Relaxed surfaces of KAgSnTe2 (Pnma)

Miller indices refer to the conventional cell with roughly a = 8.1 Å, b = 4.5 Å, c = 17.7 Å. A slab's termination, or an adsorbate's site, needn't be the most stable one. Unless it was free, the lattice is the bulk crystal's, which may come from another functional.

A (001) slab (4 Ag, 4 K, 4 Sn and 8 Te atoms), relaxed in r2SCAN+rVV10:
20
Lattice="4.4924 0 0 0 7.8773 0 0 0 30.8718" pbc="T T F"
Te 3.369 6.212 7.741
K 1.123 0.96 8.107
Sn 1.123 4.598 8.905
Te 3.369 2.125 10.497
Ag 3.369 7.101 10.479
Ag 1.123 0.685 11.63
Te 1.123 5.667 11.611
Sn 3.369 3.396 13.102
K 3.369 6.917 14.07
Te 1.123 1.722 14.308
Te 1.123 5.66 16.564
K 3.369 2.979 16.801
Sn 3.369 7.335 17.77
Ag 1.123 4.623 19.242
Te 1.123 1.729 19.261
Ag 3.369 3.163 20.393
Te 3.369 6.064 20.375
Sn 1.123 0.66 21.967
K 1.123 4.899 22.765
Te 3.369 2.273 23.131

A (100) slab (8 Ag, 8 K, 8 Sn and 16 Te atoms), relaxed in r2SCAN+rVV10:
40
Lattice="4.4924 0 0 0 17.5702 0 0 0 34.1767" pbc="T T F"
Sn 1.123 2.111 7.847
Te 1.123 17.007 9.068
Te 3.369 3.325 9.381
K 3.369 14.681 10.201
Ag 3.369 0.63 10.429
Sn 1.123 6.727 11.796
Ag 1.123 17.041 11.914
K 1.123 2.992 12.056
Te 1.123 14.285 12.823
Te 1.123 9.302 13.083
Te 3.369 0.59 13.368
Te 3.369 5.486 13.382
K 3.369 11.793 14.117
Ag 3.369 8.226 14.507
Sn 3.369 15.518 14.525
Sn 1.123 2.037 15.618
Ag 1.123 9.319 15.961
K 1.123 5.739 16.11
Te 1.123 16.943 16.772
Te 1.123 12.027 16.86
Te 3.369 3.242 17.317
Te 3.369 8.158 17.404
K 3.369 14.524 18.067
Ag 3.369 0.534 18.216
Sn 3.369 10.822 18.558
Sn 1.123 6.733 19.652
Ag 1.123 17.011 19.669
K 1.123 3.008 20.06
Te 1.123 9.375 20.809
Te 1.123 14.271 20.794
Te 3.369 0.517 21.093
Te 3.369 5.5 21.354
K 3.369 11.777 22.121
Ag 3.369 8.255 22.263
Sn 3.369 15.513 22.381
Ag 1.123 9.415 23.748
K 1.123 5.896 23.976
Te 1.123 12.11 24.796
Te 3.369 8.222 25.109
Sn 3.369 10.896 26.33

A (101) slab (8 Ag, 8 K, 8 Sn and 16 Te atoms), relaxed in r2SCAN+rVV10:
40
Lattice="4.4924 0 0 0 19.2552 0 0 0 30.6416" pbc="T T F"
Sn 1.123 0.578 7.862
Te 3.369 2.312 8.776
Sn 1.123 6.358 9.469
Te 1.123 9.263 9.641
K 3.369 11.879 9.665
Te 1.123 17.866 10.029
Ag 3.369 0.226 10.808
K 1.123 3.044 11.349
Te 3.369 5.899 11.423
Ag 3.369 8.819 11.391
Te 1.123 13.271 11.906
K 3.369 16.128 12.043
Ag 1.123 10.43 12.274
Ag 1.123 19.032 12.62
Te 3.369 1.415 13.509
K 1.123 7.197 13.854
Te 3.369 9.962 14.05
Sn 3.369 12.869 13.964
Te 1.123 16.977 14.648
Sn 1.123 3.687 14.951
Sn 3.369 18.791 15.691
Te 3.369 5.501 15.993
Te 1.123 12.516 16.592
Sn 1.123 9.608 16.678
K 3.369 15.281 16.788
Te 1.123 1.808 17.133
Ag 3.369 3.446 18.022
Ag 3.369 12.048 18.367
K 1.123 6.35 18.599
Te 3.369 9.207 18.736
Te 1.123 16.578 19.218
K 3.369 0.178 19.292
Ag 1.123 13.659 19.25
Ag 1.123 2.996 19.833
Te 3.369 4.611 20.613
K 1.123 10.599 20.976
Te 3.369 13.215 21.001
Sn 3.369 16.12 21.172
Te 1.123 0.911 21.865
Sn 3.369 2.645 22.78

A (201) slab (12 Ag, 12 K, 12 Sn and 24 Te atoms), relaxed in r2SCAN+rVV10 with the first 38 atoms held:
60
Lattice="4.4924 0 0 0 36.0125 0 0 0 31.8042" pbc="T T F"
Ag 1.123 35.621 12.385
Te 3.369 5.874 12.508
Ag 3.369 8.723 12.882
Te 3.369 21.676 13.002
Te 1.123 17.847 13.397
Te 3.369 1.02 13.545
Te 1.123 33.204 13.94
Ag 1.123 10.145 14.06
Te 1.123 12.994 14.434
Sn 1.123 25.545 14.447
Ag 3.369 19.259 14.557
K 1.123 6.69 15.069
K 3.369 15.704 15.119
Te 1.123 28.373 15.074
Sn 3.369 34.743 15.319
Sn 1.123 2.992 15.467
Te 3.369 9.363 15.711
K 1.123 22.032 15.666
K 3.369 31.046 15.716
Ag 1.123 18.476 16.228
Sn 3.369 12.191 16.338
Te 3.369 24.741 16.351
Ag 3.369 27.591 16.726
Te 3.369 4.531 16.845
Te 1.123 0.703 17.24
Te 3.369 19.888 17.388
Te 1.123 16.059 17.783
Ag 1.123 29.012 17.903
Sn 1.123 8.4 18.291
Te 1.123 31.862 18.277
Ag 3.369 2.115 18.4
Te 1.123 11.228 18.917
K 1.123 25.557 18.912
K 3.369 34.572 18.962
Sn 3.369 17.598 19.162
K 1.123 4.887 19.51
K 3.369 13.901 19.559
Te 3.369 28.231 19.554
Sn 1.123 1.324 7.878
Te 3.369 2.844 9.116
Te 1.123 34.961 9.612
Ag 3.369 0.407 10.682
Sn 1.123 6.707 10.663
Te 1.123 9.549 11.259
K 3.369 32.965 11.283
Sn 1.123 20.208 11.713
K 1.123 3.094 11.796
K 3.369 12.116 11.931
Ag 1.123 1.314 20.12
Sn 3.369 31.061 20.137
Te 3.369 7.611 20.203
Ag 3.369 10.498 20.588
Te 3.369 2.759 21.168
Te 1.123 34.848 21.626
Ag 1.123 11.939 21.785
Te 1.123 14.789 22.135
K 1.123 8.533 22.702
Sn 3.369 0.366 22.859
Te 3.369 11.052 23.363
Sn 3.369 13.952 23.905

A (102) slab (8 Ag, 8 K, 8 Sn and 16 Te atoms), relaxed in r2SCAN+rVV10 with the first 24 atoms held:
40
Lattice="4.4924 0 0 0 23.5991 0 0 0 31.0014" pbc="T T F"
Ag 1.123 0.067 12.609
Te 1.123 13.396 12.632
Te 3.369 1.865 12.932
K 3.369 20.705 12.996
Sn 1.123 10.623 13.467
Sn 1.123 4.525 13.645
Te 1.123 18.006 13.722
Te 3.369 6.541 14.096
Ag 3.369 13.521 14.455
Ag 1.123 15.337 14.788
Te 1.123 22.317 15.147
Te 3.369 10.852 15.52
Sn 3.369 0.734 15.598
Sn 3.369 18.235 15.776
K 1.123 8.153 16.247
Te 1.123 3.393 16.311
Ag 3.369 5.192 16.633
Te 3.369 15.461 16.611
K 1.123 12.815 17.357
K 3.369 21.301 17.751
Ag 1.123 5.326 18.474
Te 1.123 18.655 18.497
Te 3.369 7.124 18.796
K 3.369 2.365 18.861
Sn 1.123 23.04 7.902
Te 3.369 1.379 8.251
K 1.123 2.838 10.45
Te 1.123 21.724 10.507
Ag 3.369 23.501 10.759
K 3.369 15.989 11.983
Sn 1.123 15.901 19.451
Te 1.123 23.259 19.71
Ag 3.369 18.708 20.33
Ag 1.123 20.529 20.68
Te 1.123 3.924 21.044
Sn 3.369 5.851 21.423
Te 3.369 16.042 21.432
Sn 3.369 23.417 21.712
Te 3.369 20.603 22.49
K 1.123 18.062 23.137
